Relaxed structures: Fm-3m Pd(111) on P63/mmc Zr2N2S(0001)

7 cells of Pd(111) on 4 of Zr2N2S(0001), with [12-3] along [11-20]; the film is strained by −0.9% and −0.9% in the plane and +1.1% along its normal. The learned potential PET-MAD placed the film on the substrate, for up to three pairs of terminations. DFT then relaxed up to 6 Å on each side of the interface, with the rest of the substrate held and the rest of the film rigid, and the same atoms of each slab alone.

The interface (N32Pd42S16Zr32), relaxed in r2SCAN+rVV10:
122
Lattice="7.2234 0 0 -3.6117 6.2557 0 0 0 50.4" pbc="T T F"
N 1.808 1.052 6.519
N 5.42 1.052 6.519
N 0.002 4.18 6.519
N 3.614 4.18 6.519
Zr 0.002 2.092 7.058
Zr 3.614 2.092 7.058
Zr -1.804 5.22 7.058
Zr 1.808 5.22 7.058
S 0 0.002 8.932
S 3.612 0.002 8.932
S -1.806 3.13 8.932
S 1.806 3.13 8.932
Zr -0.003 2.085 10.828
Zr 3.609 2.085 10.828
Zr -1.809 5.213 10.828
Zr 1.803 5.213 10.828
N 1.806 1.043 11.263
N 5.418 1.043 11.263
N 0 4.17 11.263
N 3.612 4.17 11.263
N 0 2.085 13.005
N 3.612 2.085 13.005
N -1.806 5.213 13.005
N 1.806 5.213 13.005
Zr 1.806 1.043 13.449
Zr 5.418 1.043 13.449
Zr 0 4.17 13.449
Zr 3.612 4.17 13.449
S 0 0 15.344
S 3.612 0 15.344
S -1.806 3.128 15.344
S 1.806 3.128 15.344
Zr 1.806 1.043 17.239
Zr 5.418 1.043 17.239
Zr 0 4.17 17.239
Zr 3.612 4.17 17.239
N 0 2.085 17.684
N 3.612 2.085 17.684
N -1.806 5.213 17.684
N 1.806 5.213 17.684
N 1.806 1.043 19.425
N 5.418 1.043 19.425
N 0 4.17 19.425
N 3.612 4.17 19.425
Zr 0 2.085 19.87
Zr 3.612 2.085 19.87
Zr -1.806 5.213 19.87
Zr 1.806 5.213 19.87
S 0 0 21.765
S 3.612 0 21.765
S -1.806 3.128 21.765
S 1.806 3.128 21.765
Zr 0 2.085 23.66
Zr 3.612 2.085 23.66
Zr -1.806 5.213 23.66
Zr 1.806 5.213 23.66
N 1.806 1.043 24.105
N 5.418 1.043 24.105
N 0 4.17 24.105
N 3.612 4.17 24.105
N -0.003 2.082 25.845
N 3.613 2.084 25.843
N -1.807 5.214 25.846
N 1.805 5.214 25.84
Zr 1.806 1.044 26.28
Zr 5.416 1.04 26.285
Zr 0 4.168 26.283
Zr 3.609 4.17 26.287
S 1.802 3.136 28.159
S 5.408 3.125 28.194
S 3.6 6.237 28.194
S 0.011 6.251 28.177
Zr 1.822 1.052 29.997
Zr -0.034 4.141 30.035
Zr 5.405 1.017 30.101
Zr 3.623 4.198 30.102
N 0.017 2.033 30.511
N 3.601 2.123 30.498
N 1.753 5.152 30.561
N -1.768 5.258 30.554
Pd 0.538 1.692 32.502
Pd 3.172 2.49 32.492
Pd 1.17 4.382 32.504
Pd -0.994 6.054 32.454
Pd -1.51 3.432 32.558
Pd 3.703 5.252 32.647
Pd 5.215 0.761 32.7
Pd 2.115 1.341 34.764
Pd 0.076 3.161 34.809
Pd 2.647 4.021 34.839
Pd 6.772 0.481 34.905
Pd 4.697 2.263 34.893
Pd -2.003 4.925 34.889
Pd 0.548 5.81 34.87
Pd 1.095 0.17 37.125
Pd 3.655 1.054 37.117
Pd -0.978 1.96 37.135
Pd 1.602 2.837 37.084
Pd 4.172 3.741 37.142
Pd -0.458 4.62 37.133
Pd 2.115 5.524 37.127
Pd 5.211 0.757 39.388
Pd 0.568 1.651 39.388
Pd 3.147 2.544 39.388
Pd -1.496 3.438 39.388
Pd 1.084 4.332 39.388
Pd 3.663 5.225 39.388
Pd -0.98 6.119 39.388
Pd 6.76 0.456 41.638
Pd 2.116 1.349 41.638
Pd 4.696 2.243 41.638
Pd 0.052 3.137 41.638
Pd 2.632 4.03 41.638
Pd -2.011 4.924 41.638
Pd 0.568 5.818 41.638
Pd 1.085 0.16 43.916
Pd 3.665 1.054 43.916
Pd -0.979 1.947 43.916
Pd 1.601 2.841 43.916
Pd 4.181 3.735 43.916
Pd -0.463 4.628 43.916
Pd 2.117 5.522 43.916

The strained slab of Fm-3m Pd(111) alone (Pd42), relaxed in r2SCAN+rVV10:
42
Lattice="7.2234 0 0 -3.6117 6.2557 0 0 0 25.6" pbc="T T F"
Pd 3.655 5.225 7.15
Pd -0.987 6.117 7.147
Pd 5.203 0.756 7.151
Pd 0.56 1.65 7.15
Pd 3.14 2.543 7.152
Pd -1.505 3.437 7.151
Pd 1.075 4.331 7.154
Pd 6.751 0.449 9.428
Pd 2.107 1.345 9.428
Pd 4.689 2.239 9.43
Pd 0.044 3.131 9.429
Pd 2.625 4.025 9.43
Pd -2.018 4.919 9.426
Pd 0.56 5.811 9.43
Pd 1.078 0.148 11.674
Pd 3.656 1.043 11.675
Pd -0.987 1.935 11.675
Pd 1.592 2.83 11.677
Pd 4.173 3.723 11.676
Pd -0.472 4.616 11.676
Pd 2.109 5.511 11.678
Pd 5.207 0.74 13.925
Pd 0.563 1.634 13.925
Pd 3.143 2.528 13.925
Pd -1.501 3.421 13.925
Pd 1.079 4.315 13.925
Pd 3.659 5.209 13.925
Pd -0.985 6.102 13.925
Pd 6.756 0.439 16.175
Pd 2.112 1.333 16.175
Pd 4.692 2.226 16.175
Pd 0.048 3.12 16.175
Pd 2.628 4.014 16.175
Pd -2.016 4.907 16.175
Pd 0.564 5.801 16.175
Pd 1.081 0.143 18.453
Pd 3.661 1.037 18.453
Pd -0.983 1.931 18.453
Pd 1.597 2.825 18.453
Pd 4.177 3.718 18.453
Pd -0.467 4.612 18.453
Pd 2.113 5.505 18.453
